Relaxed point defects in Bi10Mo3O24 (C2)

Each is one defect in a periodic cell, named by the atoms that it adds and removes. Nearby atoms may have rearranged, and its site needn't be the most stable one. Unless it was free, the lattice is the bulk crystal's, which may come from another functional.

Ti in place of one Bi atom (Bi19Mo6O48Ti, atomic moments summing to 0.9 μB), loosely relaxed in r2SCAN:
74
Lattice="-0.8753 5.6584 8.6854 -0.8753 -5.6584 8.6854 11.8669 2.8292 -0.0284" pbc="T T T"
O 3.178 0.501 0.727
O 9.809 2.272 2.074
Bi 0.461 -0.018 2.848
O 4.949 1.484 2.878
O 7.317 0.501 3.146
O 1.992 1.52 3.423
O 2.096 -1.479 3.624
Bi 9.586 0.062 3.615
Bi 6.711 2.388 4.088
O 11.324 1.31 4.409
O 11.386 4.025 4.362
Bi 4.183 -0.523 4.827
Bi 1.241 -2.838 5.127
O 8.659 1.46 5.123
Bi 1.227 2.85 5.057
O 8.822 4.335 5.193
O 3.7 3.254 5.39
O 3.555 -2.547 5.531
O 5.811 1.365 5.769
O 5.929 -1.468 5.89
Bi 10.346 2.848 5.924
O 1.259 -0.479 6.607
Bi 7.553 -0.073 6.589
O 6.058 3.972 6.556
Bi 7.644 5.443 6.694
Ti 4.676 2.794 6.779
Bi 4.832 -3.211 7.064
O -0.467 1.969 7.218
O -0.415 -3.795 7.329
O 3.568 1.037 7.318
Mo 2.375 5.156 7.921
Mo 2.304 -0.057 7.97
O 8.449 -2.011 8.068
O 9.501 0.984 8.079
O 8.641 3.702 8.092
O 3.623 3.694 8.158
O 9.794 6.864 8.241
O 3.224 -1.468 8.527
Mo -0.714 2.979 8.646
Mo 10.889 0.023 8.655
O 6.766 1.479 8.718
O 6.947 6.886 8.801
O 0.778 3.947 8.914
O 0.333 -1.732 9.159
O 1.593 0.825 9.335
Mo 7.848 -3.012 9.401
Mo 7.867 2.714 9.361
O 10.499 -0.933 10.098
O 10.809 4.962 10.135
O 6.565 -2.031 10.152
O 6.782 3.81 10.238
Bi 5.104 -0.087 10.303
Bi 5.065 5.581 10.331
O 8.981 2.145 10.631
Bi 2.422 -2.991 10.783
Bi 2.401 2.766 10.861
Bi -0.394 0.021 11.42
O 4.021 1.427 11.545
O 3.998 -1.379 11.633
O 4.055 4.224 11.69
O 6.51 0.457 11.754
O 1.262 -1.384 12.216
Bi 8.754 0.007 12.243
O 1.258 1.403 12.237
Bi 6.022 2.37 12.746
O 10.536 1.273 12.951
O 10.513 4.046 12.965
Bi 2.927 -0.191 13.178
O 7.926 1.5 13.685
O 8.001 4.383 13.929
O 5.152 1.233 14.361
Bi 9.545 2.861 14.544
O 0.441 -0.638 15.146
O 2.792 0.565 15.711

Ti in place of one Bi atom (Bi19Mo6O48Ti, charge +1), loosely relaxed in HSE06:
74
Lattice="-0.8753 5.6584 8.6854 -0.8753 -5.6584 8.6854 11.8669 2.8292 -0.0284" pbc="T T T"
O 2.898 0.474 0.679
O 9.846 2.247 2.023
Bi 0.497 0.015 2.824
O 4.986 1.477 2.776
O 7.332 0.453 3.148
O 2.037 1.529 3.427
O 2.16 -1.462 3.615
Bi 9.635 0.063 3.618
Bi 6.742 2.355 3.981
O 11.418 4.048 4.345
O 11.38 1.309 4.371
Bi 4.107 -0.58 4.728
Bi 1.226 2.833 5.032
Bi 1.252 -2.83 5.084
O 8.689 1.466 5.079
O 8.835 4.347 5.205
O 3.597 -2.562 5.502
O 3.751 3.345 5.46
O 5.849 1.516 5.752
O 5.937 -1.404 5.892
Bi 10.349 2.883 5.896
O 1.457 -0.349 6.557
Bi 7.623 -0.039 6.571
Ti 4.765 2.773 6.748
Bi 7.656 5.429 6.751
O 5.996 4.059 6.854
Bi 4.959 -3.057 7.004
O -0.489 1.955 7.222
O -0.417 -3.798 7.288
O 3.692 1.151 7.487
Mo 2.424 5.235 7.909
Mo 2.398 0.02 7.979
O 9.512 0.938 8.044
O 8.417 -2.026 8.061
O 8.638 3.66 8.06
O 9.71 6.79 8.221
O 3.45 3.8 8.26
O 3.275 -1.402 8.526
Mo 10.913 0.013 8.611
O 6.795 1.461 8.738
Mo -0.825 2.895 8.667
O 6.955 6.869 8.788
O 0.333 -1.725 9.054
O 0.6 3.834 9.086
O 1.589 0.817 9.32
Mo 7.89 2.69 9.344
Mo 7.875 -3.048 9.379
O 10.575 -0.926 10.061
O 10.626 4.797 10.074
O 6.607 -2.097 10.162
O 6.832 3.779 10.233
Bi 5.152 -0.131 10.273
Bi 5.143 5.51 10.326
O 8.993 2.108 10.587
Bi 2.434 -2.993 10.763
Bi 2.392 2.727 10.792
Bi -0.421 0.01 11.408
O 3.987 1.344 11.463
O 3.996 -1.405 11.598
O 4.056 4.191 11.651
O 6.499 0.417 11.768
O 1.298 -1.388 12.199
O 1.234 1.421 12.193
Bi 8.769 0.015 12.26
Bi 6.057 2.307 12.739
O -1.3 -1.565 12.981
Bi 2.945 -0.191 13.047
O 10.531 4.032 12.968
O 7.945 1.531 13.64
O 8.036 4.407 13.944
O 5.176 1.256 14.384
Bi 9.543 2.876 14.544
O 0.362 -0.681 15.323
O 2.676 0.669 15.809

Ti in place of one Bi atom (Bi19Mo6O48Ti, atomic moments summing to 0.9 μB), loosely relaxed in HSE06:
74
Lattice="-0.8753 5.6584 8.6854 -0.8753 -5.6584 8.6854 11.8669 2.8292 -0.0284" pbc="T T T"
O 2.836 0.556 0.663
Mo 8.805 2.485 0.66
O 9.743 2.213 2.153
O 4.999 1.427 2.734
Bi 0.48 -0.025 2.855
O 7.345 0.423 3.151
O 2.03 1.541 3.404
O 2.18 -1.476 3.606
Bi 9.637 0.125 3.606
Bi 6.755 2.374 3.874
O -0.433 -1.523 4.399
O -0.412 1.213 4.4
Bi 4.155 -0.586 4.691
O 8.751 1.52 5.042
Bi 1.252 2.845 5.017
Bi 1.292 -2.844 5.077
O 8.86 4.378 5.217
O 3.623 -2.539 5.53
O 3.755 3.379 5.479
O 5.834 1.561 5.712
O 5.961 -1.393 5.825
Bi 10.311 2.91 5.9
O 1.47 -0.332 6.597
Bi 7.632 -0.099 6.583
Ti 4.783 2.74 6.721
Bi 7.587 5.447 6.86
Bi 5.031 -3.026 7.02
O 5.983 4.061 7.017
O -0.615 2.157 7.216
O -0.399 -3.816 7.28
O 3.72 1.191 7.503
Mo 2.43 5.302 7.911
O 8.039 -2.018 7.975
Mo 2.443 0.039 7.986
O 9.525 0.912 8.017
O 8.647 3.674 8.061
O 3.392 3.856 8.312
O 9.558 6.969 8.357
O 3.315 -1.392 8.528
Mo 10.892 -0.049 8.614
Mo 10.943 5.865 8.663
O 6.843 1.419 8.753
O 6.848 6.681 8.81
O 0.504 3.949 9.082
O 0.31 -1.843 9.19
O 1.587 0.791 9.308
Mo 7.919 2.666 9.338
O 10.442 -1.071 9.969
O 10.611 4.875 10.062
O 6.451 -2.299 10.226
Bi 5.297 -0.392 10.227
Bi 5.231 5.507 10.248
O 6.869 3.734 10.265
O 9.052 2.076 10.54
Bi 2.444 -3.037 10.727
Bi 2.475 2.714 10.802
Bi -0.376 -0.015 11.412
O 4.009 1.299 11.463
O 4.029 -1.465 11.609
O 4.067 4.142 11.639
O 6.511 0.321 11.786
O 1.321 -1.368 12.185
O 1.273 1.416 12.203
Bi 8.758 -0.016 12.263
Bi 6 2.245 12.647
O -1.248 -1.581 12.932
Bi 2.987 -0.177 13.017
O -1.287 1.179 12.988
O 7.998 1.617 13.494
O 8.105 4.453 13.984
O 5.205 1.265 14.393
Bi 9.551 2.873 14.479
O 0.411 -0.632 15.292
O 2.725 0.723 15.857

Ti in place of one Bi atom (Bi19Mo6O48Ti, charge -1, atomic moments summing to 1.8 μB), loosely relaxed in HSE06:
74
Lattice="-0.8753 5.6584 8.6854 -0.8753 -5.6584 8.6854 11.8669 2.8292 -0.0284" pbc="T T T"
O 3.17 0.433 0.772
O 9.784 2.322 1.985
Bi 0.545 0.024 2.856
O 4.926 1.509 2.957
O 7.309 0.511 3.158
O 2.046 1.485 3.499
Bi 9.56 0.085 3.605
O 2.11 -1.392 3.668
Bi 6.703 2.42 4.099
O 11.328 1.343 4.348
O 11.36 4.051 4.291
Bi 4.035 -0.542 4.848
Bi 1.236 -2.786 5.097
O 8.698 1.48 5.084
Bi 1.194 2.867 5.056
O 8.808 4.364 5.136
O 3.533 -2.562 5.547
O 3.55 3.077 5.496
O 5.901 1.453 5.836
Bi 10.322 2.871 5.819
O 5.881 -1.424 5.973
O 5.819 4.173 6.078
O 1.505 -0.489 6.44
Bi 7.515 -0.097 6.577
Bi 7.52 5.444 6.566
Ti 4.515 2.514 6.864
Bi 4.758 -3.106 7.149
O -0.37 -3.761 7.319
O -0.405 1.861 7.304
O 3.631 0.987 7.384
Mo 2.214 -0.23 8.032
O 8.419 3.673 8.025
Mo 2.406 5.087 8.007
O 8.425 -1.992 8.055
O 9.643 1.032 8.055
O 9.893 6.842 8.149
O 3.736 3.669 8.194
O 3.391 -1.598 8.486
Mo -0.783 -2.647 8.59
Mo -0.692 2.938 8.648
O 6.702 1.453 8.709
O 6.981 6.892 8.737
O 0.572 -1.503 8.786
O 0.814 3.846 8.994
Mo 7.739 2.719 9.347
Mo 7.802 -2.993 9.357
O 1.865 0.766 9.514
O -1.017 -3.467 10.115
O 6.505 -2.047 10.087
O 10.73 4.93 10.085
O 6.644 3.777 10.222
Bi 5.016 -0.136 10.316
Bi 5.002 5.587 10.418
O 8.87 2.17 10.573
Bi 2.414 2.622 10.828
Bi 2.43 -2.906 10.906
Bi -0.333 0.031 11.507
O 4.082 1.453 11.556
O 4.054 -1.438 11.73
O 6.482 0.459 11.725
O 4.062 4.244 11.776
Bi 8.713 0.083 12.227
O 1.149 1.513 12.2
O 1.218 -1.438 12.265
Bi 5.896 2.362 12.68
O 10.47 1.328 13.005
O 10.474 4.04 12.967
Bi 3.317 -0.412 13.637
O 7.868 1.502 13.676
O 7.956 4.41 13.887
O 5.065 1.241 14.304
Bi 9.464 2.868 14.502
O 0.47 -0.716 15.28
O 2.806 0.546 15.798

Hf in place of one Bi atom (Bi19HfMo6O48, charge +1), loosely relaxed in r2SCAN:
74
Lattice="-0.8753 5.6584 8.6854 -0.8753 -5.6584 8.6854 11.8669 2.8292 -0.0284" pbc="T T T"
O 2.49 0.813 0.735
O 9.982 2.158 1.811
O 5.002 1.507 2.742
Bi 0.585 0.079 2.871
O 7.408 0.493 3.084
Bi 9.639 0.048 3.575
O 2.161 -1.351 3.671
O 2.062 1.61 3.665
Bi 6.784 2.435 3.963
O 11.356 1.413 4.355
O -0.327 1.354 4.469
Bi 4.13 -0.431 4.786
Hf 1.194 2.892 5.02
Bi 1.26 -2.782 5.143
O 8.764 1.476 5.06
O 8.854 4.312 5.085
O 3.535 -2.418 5.586
O 5.91 1.384 5.655
O 3.237 3.236 5.711
Bi 10.387 2.84 5.855
O 5.918 -1.376 5.963
O 5.787 4.256 5.977
Bi 7.63 -0.071 6.543
Bi 7.615 5.493 6.502
O 1.023 -0.754 6.775
O 0.548 2.172 6.919
Bi 4.897 -3.005 7.062
Bi 4.761 2.641 7.067
O 3.448 0.571 7.157
O -0.383 -3.717 7.332
O 10.029 6.472 7.633
O 8.486 -2.075 7.947
O 8.356 3.569 7.914
Mo 2.195 -0.345 8.049
O 9.632 1.099 8.096
Mo 2.113 5.42 8.066
Mo -0.409 2.86 8.323
O 3.164 -1.735 8.629
O 3.226 4.15 8.649
Mo 10.988 0.105 8.677
O 7.016 6.866 8.703
O 6.863 1.218 8.812
Mo 7.887 -3.028 9.32
O 0.467 -1.696 9.273
Mo 7.862 2.603 9.325
O 0.58 3.995 9.285
O 1.792 0.736 9.4
O 10.911 4.469 9.394
O 10.502 -0.842 10.085
O 6.66 -2.058 10.183
O 6.671 3.634 10.159
Bi 5.141 5.543 10.314
Bi 5.111 -0.124 10.361
O 9.019 2.223 10.623
Bi 2.402 -2.9 10.867
Bi 2.444 2.756 10.878
Bi -0.284 0.033 11.492
O 4.136 1.479 11.5
O 4.11 4.238 11.707
O 4.032 -1.436 11.764
O 6.526 0.419 11.799
Bi 8.809 0.057 12.246
O 1.215 1.523 12.225
O 1.245 -1.351 12.397
Bi 5.97 2.392 12.66
O 10.507 4.063 12.963
O -1.26 -1.581 13.128
Bi 3.118 -0.427 13.473
O 7.906 1.475 13.707
O 7.96 4.393 13.831
O 5.086 1.348 14.347
Bi 9.511 2.871 14.561
O 0.131 -0.761 15.434
O 2.388 0.796 15.855

Hf in place of one Bi atom (Bi19HfMo6O48, charge -1, atomic moments summing to 1.8 μB), loosely relaxed in r2SCAN:
74
Lattice="-0.8753 5.6584 8.6854 -0.8753 -5.6584 8.6854 11.8669 2.8292 -0.0284" pbc="T T T"
O 3.064 0.513 0.789
O 9.872 2.236 1.97
Bi 0.604 -0.015 2.827
O 4.975 1.507 2.87
O 7.386 0.541 3.036
O 2.108 1.461 3.527
O 2.148 -1.421 3.648
Bi 6.751 2.405 4.009
O 11.386 1.333 4.277
O 11.414 4.03 4.273
Bi 4.104 -0.538 4.812
Bi 1.272 -2.807 5.108
O 8.752 1.406 5.064
Bi 1.292 2.83 5.093
O 8.872 4.308 5.127
O 3.545 -2.569 5.548
O 3.584 3.12 5.601
O 5.917 1.31 5.68
O 5.934 -1.494 5.85
Bi 10.409 2.831 5.789
O 5.922 4.103 6.199
O 1.452 -0.437 6.417
Bi 7.552 -0.14 6.466
Bi 7.601 5.47 6.548
Bi 4.817 -3.159 7.112
Hf 4.794 2.493 7.083
O -0.683 -3.547 7.209
O -0.399 1.823 7.3
O 3.698 0.852 7.494
O 8.462 -2.057 8.032
Mo 2.165 -0.227 8.037
Mo 2.393 5.114 8.034
O 8.631 3.818 8.115
O 9.805 6.79 8.13
O 9.275 1.133 8.236
O 6.439 1.845 8.424
O 3.697 3.681 8.432
O 3.227 -1.668 8.577
Mo 10.834 0.304 8.564
Mo -0.728 2.914 8.64
O 0.309 -1.365 8.734
O 6.991 6.798 8.696
O 0.756 3.891 8.93
Mo 7.863 -3.093 9.332
Mo 7.803 2.772 9.27
O 1.763 0.779 9.531
O 6.56 -2.151 10.103
O 10.78 -0.603 10.068
O 10.76 4.941 10.134
O 6.776 3.891 10.181
Bi 5.046 -0.181 10.294
Bi 5.053 5.558 10.315
O 8.79 2.161 10.611
Bi 2.443 -2.962 10.834
Bi 2.445 2.625 10.789
Bi -0.264 0.028 11.506
O 4.131 1.443 11.455
O 4.083 -1.466 11.727
O 6.539 0.425 11.668
O 4.12 4.226 11.725
Bi 8.782 0.04 12.204
Bi 8.74 5.7 12.207
O 1.302 -1.42 12.311
O 1.232 1.463 12.255
Bi 5.948 2.364 12.653
O 10.52 1.317 13.001
O 10.505 4.05 12.961
Bi 3.218 -0.512 13.59
O 7.902 1.459 13.662
O 7.92 4.311 13.776
O 5.109 1.253 14.309
Bi 9.487 2.842 14.476
O 0.529 -0.629 15.229
O 2.899 0.505 15.881

Hf in place of one Bi atom (Bi19HfMo6O48, charge -3), loosely relaxed in r2SCAN:
74
Lattice="-0.8753 5.6584 8.6854 -0.8753 -5.6584 8.6854 11.8669 2.8292 -0.0284" pbc="T T T"
O 3.015 0.533 0.81
O 9.889 2.255 1.99
Bi 0.622 0.025 2.847
O 4.99 1.465 2.899
O 7.42 0.535 3.03
O 2.135 1.455 3.571
O 2.161 -1.391 3.663
Bi 6.714 2.383 3.989
O 11.401 1.342 4.279
O 11.406 4.041 4.278
Bi 4.096 -0.521 4.798
Bi 1.276 -2.791 5.1
O 8.765 1.407 5.071
Bi 1.316 2.871 5.143
O 8.869 4.323 5.14
O 3.551 -2.55 5.558
O 3.596 3.065 5.649
O 5.939 1.31 5.705
Bi 10.393 2.854 5.788
O 5.95 -1.461 5.903
O 5.903 4.097 6.221
O 1.494 -0.393 6.397
Bi 7.556 -0.122 6.489
Bi 7.605 5.44 6.598
Bi 4.839 -3.201 7.099
O 11.035 -0.554 7.076
Hf 4.79 2.429 7.182
O -0.484 1.894 7.25
O 3.647 0.825 7.577
O 8.508 -2.016 8.042
Mo 2.122 -0.303 8.064
O 8.473 3.849 8.109
Mo 2.334 5.085 8.115
O 9.665 6.803 8.188
O 9.329 1.349 8.456
O 6.374 1.771 8.455
O 3.722 3.653 8.459
O 3.225 -1.678 8.602
O 0.421 -1.341 8.644
Mo 10.863 0.351 8.585
Mo -0.798 2.944 8.639
O 6.96 6.835 8.7
O 0.677 3.973 8.828
Mo 7.909 -3.091 9.322
Mo 7.879 2.629 9.306
O 1.743 0.763 9.543
O 6.627 -2.125 10.088
O -1.003 -3.354 10.15
O 10.792 5.023 10.199
Bi 5.032 -0.163 10.287
O 6.66 3.741 10.276
Bi 5.184 5.406 10.274
Bi 2.44 2.638 10.726
O 8.773 2.232 10.82
Bi 2.49 -2.947 10.905
O 4.137 1.487 11.397
Bi -0.258 0.039 11.519
O 6.549 0.465 11.634
O 4.1 -1.459 11.746
O 4.111 4.206 11.745
Bi 8.798 0.108 12.214
O 1.214 1.51 12.225
Bi 8.76 5.694 12.22
O 1.284 -1.434 12.314
Bi 5.96 2.396 12.59
O 10.522 1.341 13.043
O 10.516 4.057 12.986
O 7.908 1.482 13.684
Bi 3.262 -0.528 13.785
O 7.914 4.311 13.781
O 5.089 1.256 14.281
Bi 9.478 2.86 14.494
O 0.635 -0.639 15.172
O 2.969 0.45 15.945

Hf in place of one Bi atom (Bi19HfMo6O48, charge -2, atomic moments summing to 2.7 μB), loosely relaxed in r2SCAN:
74
Lattice="-0.8753 5.6584 8.6854 -0.8753 -5.6584 8.6854 11.8669 2.8292 -0.0284" pbc="T T T"
O 3.041 0.514 0.771
O 9.876 2.244 1.968
Bi 0.586 -0.007 2.833
O 4.988 1.476 2.849
O 7.398 0.543 3.034
O 2.102 1.463 3.511
O 2.138 -1.405 3.655
Bi 6.727 2.394 3.971
O 11.371 1.308 4.281
O 11.404 4.02 4.277
Bi 4.076 -0.516 4.812
Bi 1.263 -2.797 5.119
O 8.731 1.413 5.058
Bi 1.32 2.827 5.099
O 8.86 4.329 5.107
O 3.555 -2.558 5.526
O 3.597 3.099 5.597
O 5.919 1.33 5.683
Bi 10.365 2.848 5.797
O 5.92 -1.449 5.913
O 5.894 4.115 6.198
O 1.468 -0.478 6.41
Bi 7.55 -0.104 6.504
Bi 7.602 5.435 6.574
Bi 4.838 -3.144 7.077
Hf 4.805 2.467 7.119
O -0.671 -3.534 7.208
O -0.418 1.818 7.278
O 3.672 0.849 7.508
O 8.486 -2.027 8.038
Mo 2.16 -0.251 8.048
O 8.521 3.78 8.005
Mo 2.377 5.12 8.025
O 9.809 6.787 8.124
O 9.334 1.171 8.279
O 3.654 3.68 8.401
O 6.343 1.848 8.462
O 3.255 -1.678 8.563
Mo 10.879 0.301 8.58
Mo -0.731 2.902 8.629
O 6.985 6.839 8.7
O 0.39 -1.399 8.754
O 0.755 3.879 8.908
Mo 7.87 -3.064 9.335
Mo 7.865 2.689 9.295
O 1.75 0.775 9.515
O 6.588 -2.105 10.104
O 10.791 -0.616 10.081
O 10.753 4.929 10.124
Bi 5.037 -0.132 10.255
O 6.724 3.82 10.284
Bi 5.161 5.433 10.289
O 8.84 2.171 10.718
Bi 2.488 -2.969 10.825
Bi 2.431 2.645 10.793
O 4.121 1.464 11.428
Bi -0.278 0.009 11.511
O 6.543 0.463 11.626
O 4.094 -1.449 11.707
O 4.09 4.22 11.743
Bi 8.791 0.091 12.171
O 1.195 1.495 12.231
Bi 8.736 5.672 12.216
O 1.302 -1.423 12.314
Bi 5.966 2.383 12.602
O 10.535 1.306 13.014
O 10.498 4.037 12.971
Bi 3.254 -0.531 13.63
O 7.914 1.485 13.639
O 7.929 4.338 13.823
O 5.111 1.274 14.285
Bi 9.487 2.834 14.487
O 0.509 -0.62 15.213
O 2.896 0.48 15.88

Hf in place of one Bi atom (Bi19HfMo6O48, atomic moments summing to 0.9 μB), loosely relaxed in r2SCAN:
74
Lattice="-0.8753 5.6584 8.6854 -0.8753 -5.6584 8.6854 11.8669 2.8292 -0.0284" pbc="T T T"
O 2.774 0.83 0.746
O 9.962 2.13 1.809
O 4.972 1.503 2.842
Bi 0.581 0.123 2.944
O 7.396 0.526 3.042
Bi 9.609 0.075 3.573
O 2.129 -1.317 3.703
O 2.037 1.65 3.723
Bi 6.748 2.434 4.006
O 11.326 1.448 4.368
O -0.347 1.392 4.52
Bi 4.152 -0.427 4.846
Bi 1.262 -2.779 5.138
O 8.739 1.467 5.079
Hf 1.174 2.984 5.084
O 8.827 4.317 5.088
O 3.497 -2.422 5.606
O 5.919 1.341 5.681
O 3.271 3.2 5.7
Bi 10.357 2.841 5.876
O 5.902 -1.436 5.95
O 5.794 4.225 6.011
Bi 7.577 -0.102 6.538
Bi 7.596 5.504 6.505
O 0.982 -0.761 6.81
O 0.488 2.171 6.98
Bi 4.795 -3.141 7.088
O 3.409 0.55 7.19
Bi 4.715 2.665 7.158
O -0.294 -3.798 7.404
O 9.965 6.45 7.642
O 8.407 3.606 7.935
O 8.494 -2.107 7.956
O 9.703 1.071 8.02
Mo 2.166 -0.375 8.083
Mo 2.101 5.349 8.058
Mo -0.442 2.916 8.354
O 3.146 -1.765 8.639
O 3.29 4.007 8.618
Mo -0.843 -2.742 8.707
O 6.974 6.862 8.692
O 6.876 1.263 8.786
O 0.565 4.163 9.149
Mo 7.867 -3.044 9.321
O 0.485 -1.698 9.297
Mo 7.841 2.652 9.33
O 1.788 0.712 9.443
O -0.921 1.797 9.598
O 10.489 -0.815 10.098
O 6.644 3.687 10.147
O 6.66 -2.05 10.179
Bi 5.061 5.584 10.31
Bi 5.079 -0.128 10.375
O 9.003 2.237 10.604
Bi 2.454 2.802 10.842
Bi 2.401 -2.894 10.919
O 4.143 1.55 11.429
Bi -0.257 0.071 11.489
O 4.081 4.26 11.718
O 4.046 -1.42 11.78
O 6.509 0.451 11.788
Bi 8.788 0.061 12.249
O 1.216 1.55 12.223
O 1.218 -1.33 12.422
Bi 5.948 2.421 12.67
O 10.496 4.076 12.956
O -1.315 -1.565 13.122
Bi 3.099 -0.426 13.586
O 7.89 1.488 13.705
O 7.948 4.386 13.821
O 5.063 1.324 14.314
Bi 9.524 2.867 14.536
O 0.265 -0.839 15.243
O 2.576 0.649 15.772

Hf in place of one Bi atom (Bi19HfMo6O48, charge +1), loosely relaxed in HSE06:
74
Lattice="-0.8753 5.6584 8.6854 -0.8753 -5.6584 8.6854 11.8669 2.8292 -0.0284" pbc="T T T"
O 2.51 0.8 0.733
O 9.96 2.16 1.795
O 5.008 1.503 2.738
Bi 0.594 0.097 2.879
O 7.406 0.482 3.088
Bi 9.636 0.064 3.592
O 2.159 -1.344 3.674
O 2.059 1.625 3.665
Bi 6.777 2.407 3.948
O 11.359 1.438 4.352
O -0.322 1.36 4.471
Bi 4.141 -0.452 4.794
Hf 1.193 2.901 5.029
Bi 1.265 -2.761 5.127
O 8.77 1.481 5.052
O 8.864 4.328 5.09
O 3.533 -2.415 5.591
O 5.915 1.385 5.646
O 3.243 3.236 5.707
Bi 10.386 2.843 5.837
O 5.916 -1.375 5.972
O 5.786 4.251 5.983
Bi 7.637 -0.084 6.542
Bi 7.626 5.474 6.503
O 1.046 -0.761 6.801
O 0.552 2.199 6.921
Bi 4.901 -3.014 7.044
Bi 4.765 2.627 7.044
O 3.455 0.558 7.161
O -0.376 -3.716 7.353
O 10.046 6.464 7.621
O 8.321 3.568 7.919
O 8.458 -2.076 7.958
Mo 2.214 -0.345 8.051
O 9.648 1.082 8.078
Mo 2.128 5.428 8.07
Mo -0.405 2.87 8.31
O 3.161 -1.723 8.635
O 3.22 4.164 8.648
Mo -0.878 -2.724 8.705
O 7.015 6.886 8.699
O 6.854 1.236 8.805
Mo 7.872 -3.023 9.321
O 0.451 -1.709 9.289
Mo 7.84 2.608 9.32
O 0.55 3.985 9.291
O 1.826 0.727 9.391
O 10.918 4.48 9.355
O 10.497 -0.84 10.061
O 6.651 -2.071 10.176
O 6.659 3.623 10.152
Bi 5.14 5.524 10.335
Bi 5.103 -0.138 10.384
O 8.997 2.222 10.589
Bi 2.397 -2.915 10.874
Bi 2.444 2.748 10.881
Bi -0.275 0.034 11.509
O 4.138 1.479 11.491
O 4.107 4.237 11.717
O 4.022 -1.44 11.774
O 6.519 0.415 11.801
O 1.199 1.543 12.207
Bi 8.807 0.079 12.263
O 1.243 -1.346 12.412
Bi 5.958 2.362 12.656
O 10.51 4.059 12.964
O -1.259 -1.574 13.137
Bi 3.123 -0.463 13.488
O 7.907 1.487 13.694
O 7.975 4.408 13.843
O 5.086 1.346 14.346
Bi 9.514 2.876 14.547
O 0.155 -0.751 15.456
O 2.387 0.793 15.866

Hf in place of one Bi atom (Bi19HfMo6O48, atomic moments summing to 0.9 μB), loosely relaxed in HSE06:
74
Lattice="-0.8753 5.6584 8.6854 -0.8753 -5.6584 8.6854 11.8669 2.8292 -0.0284" pbc="T T T"
O 2.796 0.791 0.774
O 9.931 2.148 1.785
O 4.993 1.5 2.807
Bi 0.598 0.133 2.938
O 7.397 0.5 3.045
Bi 9.603 0.087 3.584
O 2.138 -1.315 3.681
O 2.039 1.669 3.705
Bi 6.75 2.396 3.983
O 11.342 1.473 4.353
O -0.342 1.395 4.503
Bi 4.191 -0.443 4.866
O 8.762 1.484 5.049
Bi 1.28 -2.754 5.109
Hf 1.172 2.993 5.081
O 8.84 4.332 5.087
O 3.503 -2.418 5.598
O 5.934 1.336 5.656
O 3.275 3.215 5.687
Bi 10.372 2.84 5.843
O 5.903 -1.429 5.958
O 5.784 4.238 6.043
Bi 7.578 -0.114 6.524
Bi 7.605 5.471 6.505
O 1.013 -0.783 6.831
O 0.551 2.159 6.943
Bi 4.768 -3.181 7.071
Bi 4.7 2.675 7.134
O 3.423 0.529 7.176
O -0.256 -3.802 7.435
O 10.056 6.468 7.58
O 8.339 3.59 7.918
O 8.463 -2.097 7.962
O 9.723 1.044 8.011
Mo 2.194 -0.377 8.074
Mo 2.099 5.348 8.06
Mo -0.383 2.918 8.291
O 3.153 -1.758 8.637
O 3.347 4.043 8.581
Mo -0.833 -2.748 8.707
O 6.989 6.875 8.678
O 6.871 1.249 8.785
O 0.604 4.103 9.186
Mo 7.844 -3.031 9.313
O 0.476 -1.717 9.321
Mo 7.807 2.641 9.313
O 1.829 0.706 9.414
O -0.909 1.763 9.435
O 10.493 -0.823 10.073
O 6.608 3.656 10.118
O 6.63 -2.068 10.158
Bi 5.073 5.552 10.318
Bi 5.07 -0.143 10.398
O 8.966 2.253 10.567
Bi 2.469 2.808 10.848
Bi 2.402 -2.936 10.906
O 4.141 1.535 11.443
Bi -0.242 0.072 11.501
O 4.091 4.256 11.72
O 4.041 -1.433 11.787
O 6.502 0.432 11.795
O 1.202 1.582 12.186
Bi 8.786 0.075 12.264
O 1.207 -1.289 12.446
Bi 5.938 2.378 12.671
O 10.509 4.065 12.953
O -1.317 -1.561 13.132
Bi 3.111 -0.453 13.563
O 7.896 1.5 13.686
O 7.953 4.406 13.81
O 5.063 1.313 14.319
Bi 9.517 2.868 14.509
O 0.236 -0.887 15.305
O 2.492 0.704 15.729

Hf in place of one Bi atom (Bi19HfMo6O48, charge -1), loosely relaxed in HSE06:
74
Lattice="-0.8753 5.6584 8.6854 -0.8753 -5.6584 8.6854 11.8669 2.8292 -0.0284" pbc="T T T"
O 2.917 0.775 0.805
O 9.93 2.138 1.778
O 4.979 1.514 2.847
Bi 0.609 0.166 2.977
O 7.396 0.532 3.002
Bi 9.595 0.104 3.562
O 2.112 -1.274 3.73
O 2.029 1.692 3.757
Bi 6.727 2.405 3.999
O 11.32 1.49 4.352
O -0.365 1.405 4.517
Bi 4.208 -0.444 4.898
O 8.758 1.483 5.047
Bi 1.287 -2.744 5.1
Hf 1.168 3.056 5.129
O 8.829 4.34 5.091
O 3.488 -2.431 5.635
O 5.958 1.278 5.63
O 3.282 3.2 5.718
Bi 10.363 2.846 5.849
O 5.937 -1.459 5.877
O 5.791 4.211 6.054
Bi 7.552 -0.117 6.49
Bi 7.598 5.479 6.511
O 0.992 -0.774 6.841
O 0.468 2.192 6.988
Bi 4.738 -3.259 7.106
O 3.426 0.48 7.209
Bi 4.655 2.704 7.229
O -0.235 -3.816 7.478
O 9.94 6.43 7.605
O 8.366 3.611 7.931
O 8.48 -2.114 7.96
O 9.745 1.056 7.984
Mo 2.173 -0.403 8.099
Mo 2.056 5.295 8.125
Mo -0.481 2.91 8.346
O 3.362 3.897 8.641
Mo -0.828 -2.731 8.715
O 3.121 -1.793 8.665
O 6.97 6.876 8.665
O 6.882 1.276 8.778
O 0.526 4.175 9.084
Mo 7.847 -3.041 9.301
O 0.475 -1.687 9.321
Mo 7.807 2.665 9.319
O 1.818 0.71 9.426
O -0.958 1.844 9.62
O 6.646 -2.056 10.14
O 10.481 -0.776 10.092
O 6.61 3.686 10.118
Bi 5.022 5.586 10.303
Bi 5.06 -0.15 10.404
O 8.964 2.254 10.568
Bi 2.497 2.841 10.781
Bi 2.399 -2.892 10.964
O 4.153 1.586 11.369
Bi -0.223 0.121 11.492
O 4.066 4.278 11.708
O 4.052 -1.426 11.789
O 6.491 0.446 11.792
O 1.204 1.604 12.187
Bi 8.776 0.087 12.274
O 1.191 -1.297 12.437
Bi 5.926 2.405 12.671
O 10.494 4.069 12.949
O 10.513 1.274 13.134
Bi 3.105 -0.444 13.681
O 7.879 1.517 13.69
O 7.952 4.409 13.788
O 5.048 1.307 14.293
Bi 9.517 2.87 14.499
O 0.35 -0.868 15.211
O 2.721 0.561 15.779
